Relaxed structures from a DFT study of ScBr adsorbed on Al/Sc-terminated Al3Sc(111)

They can include metastable forms and reference structures, such as a clean host or a free molecule. Learned potentials proposed many of the starting structures, and made any amorphous part.

A slab (Al48BrSc17), relaxed in rev-vdW-DF2 with the first 32 atoms held:
66
Lattice="11.5808 0 0 -5.7904 10.0292 0 0 0 25" pbc="T T F"
Sc 0 0 6
Al 2.895 0 6
Sc 5.79 0 6
Al 8.686 0 6
Al -1.448 2.507 6
Al 1.448 2.507 6
Al 4.343 2.507 6
Al 7.238 2.507 6
Sc -2.895 5.015 6
Al 0 5.015 6
Sc 2.895 5.015 6
Al 5.79 5.015 6
Al -4.343 7.522 6
Al -1.448 7.522 6
Al 1.448 7.522 6
Al 4.343 7.522 6
Al 1.448 0.836 8.364
Al 4.343 0.836 8.364
Al 7.238 0.836 8.364
Al 10.133 0.836 8.364
Sc 0 3.343 8.364
Al 2.895 3.343 8.364
Sc 5.79 3.343 8.364
Al 8.686 3.343 8.364
Al -1.448 5.85 8.364
Al 1.448 5.85 8.364
Al 4.343 5.85 8.364
Al 7.238 5.85 8.364
Sc -2.895 8.358 8.364
Al 0 8.358 8.364
Sc 2.895 8.358 8.364
Al 5.79 8.358 8.364
Sc 2.903 1.662 10.697
Sc 8.683 1.676 10.734
Sc -0.006 6.702 10.697
Sc 5.786 6.688 10.711
Al -0.008 1.691 10.755
Al 5.792 1.707 10.77
Al -1.439 4.168 10.756
Al 1.449 4.183 10.753
Al 4.35 4.182 10.798
Al 7.198 4.168 10.786
Al -2.908 6.718 10.771
Al 2.897 6.699 10.8
Al -4.328 9.173 10.765
Al -1.48 9.176 10.767
Al 1.475 9.184 10.765
Al 4.309 9.171 10.781
Sc 5.789 0.002 13.057
Sc 11.576 0.004 13.082
Al 1.51 2.418 13.068
Sc -2.893 5.008 13.09
Al -0.05 5.105 13.059
Al 4.395 2.503 13.187
Al 10.094 2.489 13.238
Al -1.478 7.549 13.239
Al 1.461 7.577 13.188
Al -2.896 9.98 13.224
Al 7.211 2.522 13.262
Sc 2.833 4.982 13.261
Al 5.777 5 13.258
Al -4.338 7.534 13.253
Al 4.328 7.524 13.261
Al 2.894 9.999 13.253
Sc 0.35 3.558 15.261
Br 2.421 4.766 16.111

A slab (Al48BrSc17), relaxed in rev-vdW-DF2 with the first 32 atoms held:
66
Lattice="11.5808 0 0 -5.7904 10.0292 0 0 0 25" pbc="T T F"
Sc 0 0 6
Al 2.895 0 6
Sc 5.79 0 6
Al 8.686 0 6
Al -1.448 2.507 6
Al 1.448 2.507 6
Al 4.343 2.507 6
Al 7.238 2.507 6
Sc -2.895 5.015 6
Al 0 5.015 6
Sc 2.895 5.015 6
Al 5.79 5.015 6
Al -4.343 7.522 6
Al -1.448 7.522 6
Al 1.448 7.522 6
Al 4.343 7.522 6
Al 1.448 0.836 8.364
Al 4.343 0.836 8.364
Al 7.238 0.836 8.364
Al 10.133 0.836 8.364
Sc 0 3.343 8.364
Al 2.895 3.343 8.364
Sc 5.79 3.343 8.364
Al 8.686 3.343 8.364
Al -1.448 5.85 8.364
Al 1.448 5.85 8.364
Al 4.343 5.85 8.364
Al 7.238 5.85 8.364
Sc -2.895 8.358 8.364
Al 0 8.358 8.364
Sc 2.895 8.358 8.364
Al 5.79 8.358 8.364
Sc 2.891 1.666 10.7
Sc 8.683 1.668 10.725
Sc -0.001 6.695 10.698
Sc 5.789 6.694 10.698
Al 0.014 1.682 10.751
Al 5.77 1.684 10.754
Al -1.447 4.193 10.774
Al 1.41 4.161 10.77
Al 4.37 4.163 10.764
Al 7.229 4.191 10.778
Al -2.898 6.697 10.827
Al 2.893 6.726 10.763
Al -4.324 9.18 10.788
Al -1.477 9.178 10.793
Al 1.462 9.177 10.774
Al 4.323 9.175 10.775
Al -1.272 2.558 13.045
Sc 2.893 5.021 13.045
Sc 5.803 0.009 13.102
Sc 11.563 0.011 13.107
Al 7.06 2.554 13.055
Al 1.486 2.516 13.25
Al 4.307 2.521 13.241
Al 0.039 5.026 13.201
Al 5.736 5.024 13.197
Al -4.325 7.536 13.248
Al 2.89 9.92 13.198
Sc 8.685 4.935 13.279
Al -1.461 7.526 13.259
Al 1.449 7.521 13.25
Al 4.343 7.507 13.252
Al -2.901 9.999 13.256
Sc 8.698 1.995 15.17
Br 8.706 4.387 16.073

A slab (Al48BrSc17), relaxed in rev-vdW-DF2 with the first 32 atoms held:
66
Lattice="11.5808 0 0 -5.7904 10.0292 0 0 0 25" pbc="T T F"
Sc 0 0 6
Al 2.895 0 6
Sc 5.79 0 6
Al 8.686 0 6
Al -1.448 2.507 6
Al 1.448 2.507 6
Al 4.343 2.507 6
Al 7.238 2.507 6
Sc -2.895 5.015 6
Al 0 5.015 6
Sc 2.895 5.015 6
Al 5.79 5.015 6
Al -4.343 7.522 6
Al -1.448 7.522 6
Al 1.448 7.522 6
Al 4.343 7.522 6
Al 1.448 0.836 8.364
Al 4.343 0.836 8.364
Al 7.238 0.836 8.364
Al 10.133 0.836 8.364
Sc 0 3.343 8.364
Al 2.895 3.343 8.364
Sc 5.79 3.343 8.364
Al 8.686 3.343 8.364
Al -1.448 5.85 8.364
Al 1.448 5.85 8.364
Al 4.343 5.85 8.364
Al 7.238 5.85 8.364
Sc -2.895 8.358 8.364
Al 0 8.358 8.364
Sc 2.895 8.358 8.364
Al 5.79 8.358 8.364
Sc 2.898 1.67 10.697
Sc 8.68 1.675 10.724
Sc -0.011 6.692 10.702
Sc 5.793 6.684 10.697
Al 0.01 1.672 10.776
Al 5.779 1.7 10.775
Al -1.435 4.189 10.752
Al 1.409 4.16 10.77
Al 4.37 4.163 10.758
Al 7.207 4.174 10.775
Al -2.904 6.72 10.793
Al 2.892 6.729 10.77
Al -4.343 9.193 10.821
Al -1.482 9.184 10.793
Al 1.445 9.178 10.752
Al 4.348 9.185 10.776
Sc 2.898 5.013 13.046
Sc 5.802 0.009 13.102
Al -1.323 2.638 13.054
Sc 8.684 5 13.102
Al 2.844 9.856 13.054
Al 1.488 2.541 13.209
Al 4.335 2.523 13.238
Al 7.146 2.561 13.198
Al 5.773 5.013 13.238
Al -4.334 7.542 13.249
Al 4.334 7.47 13.209
Al -2.908 10.011 13.249
Sc 11.508 0.042 13.284
Al 0.017 5.04 13.252
Al -1.471 7.535 13.264
Al 1.435 7.495 13.252
Sc 8.976 1.504 15.175
Br 11.042 0.311 16.083

A slab (Al48BrSc17), relaxed in rev-vdW-DF2 with the first 32 atoms held:
66
Lattice="11.5808 0 0 -5.7904 10.0292 0 0 0 25" pbc="T T F"
Sc 0 0 6
Al 2.895 0 6
Sc 5.79 0 6
Al 8.686 0 6
Al -1.448 2.507 6
Al 1.448 2.507 6
Al 4.343 2.507 6
Al 7.238 2.507 6
Sc -2.895 5.015 6
Al 0 5.015 6
Sc 2.895 5.015 6
Al 5.79 5.015 6
Al -4.343 7.522 6
Al -1.448 7.522 6
Al 1.448 7.522 6
Al 4.343 7.522 6
Al 1.448 0.836 8.364
Al 4.343 0.836 8.364
Al 7.238 0.836 8.364
Al 10.133 0.836 8.364
Sc 0 3.343 8.364
Al 2.895 3.343 8.364
Sc 5.79 3.343 8.364
Al 8.686 3.343 8.364
Al -1.448 5.85 8.364
Al 1.448 5.85 8.364
Al 4.343 5.85 8.364
Al 7.238 5.85 8.364
Sc -2.895 8.358 8.364
Al 0 8.358 8.364
Sc 2.895 8.358 8.364
Al 5.79 8.358 8.364
Sc 2.886 1.671 10.716
Sc 8.69 1.669 10.717
Sc -0.005 6.689 10.712
Sc 5.786 6.694 10.715
Al -0.002 1.706 10.77
Al 5.787 1.691 10.755
Al -1.426 4.173 10.773
Al 1.415 4.171 10.78
Al 4.353 4.173 10.757
Al 7.22 4.172 10.754
Al -2.894 6.716 10.776
Al 2.886 6.718 10.78
Al -4.321 9.181 10.767
Al -1.473 9.178 10.776
Al 1.463 9.177 10.773
Al 4.312 9.178 10.77
Sc 5.789 0.023 13.092
Sc 11.578 0.002 13.061
Sc 2.916 5.002 13.098
Sc 8.665 5.004 13.092
Al -1.406 2.53 13.228
Al 1.409 2.517 13.241
Al 4.26 2.465 13.154
Al 7.326 2.457 13.163
Al 5.786 5.107 13.153
Al 4.315 7.55 13.242
Al -4.315 7.552 13.235
Al -2.908 9.99 13.234
Al 2.897 9.982 13.228
Al -0.007 5 13.253
Al -1.459 7.528 13.257
Al 1.457 7.535 13.253
Sc 5.777 3.352 15.348
Br 5.721 3.385 17.799
